Relaxed crystal structures

SrMgH4 (Cmc21), relaxed in r2SCANh:
{"group": "Cmc2_1", "cell": {"a": 3.954, "b": 13.512, "c": 5.557}, "sites": [["Sr", "4a", 0, 0.1514, 0], ["Mg", "4a", 0, 0.4153, 0.0444], ["H", "4a", 0, 0.0753, 0.5733], ["H", "4a", 0, 0.3, 0.2463], ["H", "4a", 0, 0.3341, 0.7678], ["H", "4a", 0, 0.4617, 0.3856]]}

MgH2 (P42/mnm), relaxed in r2SCANh:
{"group": "P4_2/mnm", "cell": {"a": 4.477, "c": 2.994}, "sites": [["Mg", "2a", 0, 0, 0], ["H", "4f", 0.3048, 0.3048, 0]]}

K2MgH4 (I4/mmm), relaxed in r2SCANh:
{"group": "I4/mmm", "cell": {"a": 4.011, "c": 13.524}, "sites": [["K", "4e", 0, 0, 0.3559], ["Mg", "2a", 0, 0, 0], ["H", "4c", 0, 0.5, 0], ["H", "4e", 0, 0, 0.1479]]}

MgBeH4 (I-4), relaxed in r2SCANh:
{"group": "I-4", "cell": {"a": 4.546, "c": 6.413}, "sites": [["Mg", "2a", 0, 0, 0], ["Be", "2c", 0, 0.5, 0.25], ["H", "8g", 0.1801, 0.3087, 0.1309]]}

MgBe2H6 (C2), relaxed in r2SCANh:
{"group": "C2", "cell": {"a": 8.427, "b": 4.082, "c": 4.9, "beta": 88.42}, "sites": [["Mg", "2a", 0, 0.4513, 0], ["Be", "4c", 0.2361, 0.7656, 0.352], ["H", "4c", 0.1425, 0.1732, 0.8379], ["H", "4c", 0.083, 0.71, 0.2558], ["H", "4c", 0.2572, 0.6175, 0.6153]]}

MgH(BH4) (P3m1), relaxed in r2SCANh:
{"group": "P3m1", "cell": {"a": 4.453, "c": 3.646}, "sites": [["Mg", "1a", 0, 0, 0], ["B", "1b", "1/3", "2/3", 0.0932], ["H", "1a", 0, 0, 0.5006], ["H", "1b", "1/3", "2/3", 0.4168], ["H", "3d", 0.4812, 0.5188, 0.967]]}

MgH2 (Pbcn), relaxed in r2SCANh:
{"group": "Pbcn", "cell": {"a": 4.472, "b": 5.391, "c": 4.899}, "sites": [["Mg", "4c", 0, 0.3342, 0.25], ["H", "8d", 0.2717, 0.1099, 0.0801]]}

MgBeH4 (C2221), relaxed in r2SCANh:
{"group": "C222_1", "cell": {"a": 6.041, "b": 6.284, "c": 6.528}, "sites": [["Mg", "4b", 0, 0.1986, 0.25], ["Be", "4a", 0.3355, 0, 0], ["H", "8c", 0.2129, -0.0054, 0.1866], ["H", "8c", 0.469, 0.1849, 1.003]]}

MgBe2H6 (F222), relaxed in r2SCANh:
{"group": "F222", "cell": {"a": 8.636, "b": 4.714, "c": 10.606}, "sites": [["Mg", "4a", 0, 0, 0], ["Be", "8h", 0.25, 0.25, 0.1558], ["H", "8i", 0.25, 0.4768, 0.25], ["H", "16k", 0.113, 0.2585, 0.0847]]}

MgBe2H6 (C2/m), relaxed in r2SCANh:
{"group": "I2/m", "cell": {"a": 4.753, "b": 6.108, "c": 6.06, "beta": 92.98}, "sites": [["Mg", "2b", 0, 0.5, 0], ["Be", "4i", 0.9538, 0, 0.1699], ["H", "4g", 0, 0.1702, 0], ["H", "4i", 0.6744, 0, 0.2286], ["H", "4i", 0.1658, 0, 0.3328]]}

MgBe2H6 (Cm), relaxed in r2SCANh:
{"group": "Cm", "cell": {"a": 9.26, "b": 5.011, "c": 4.424, "beta": 121.98}, "sites": [["Mg", "2a", 0, 0, 0], ["Be", "4b", 0.2985, 0.2457, 0.2504], ["H", "4b", 0.1319, 0.2608, -0.0432], ["H", "4b", 0.4246, 0.2382, 0.1723], ["H", "2a", 0.3101, 0, 0.4602], ["H", "2a", 0.8237, 0, 0.4776]]}
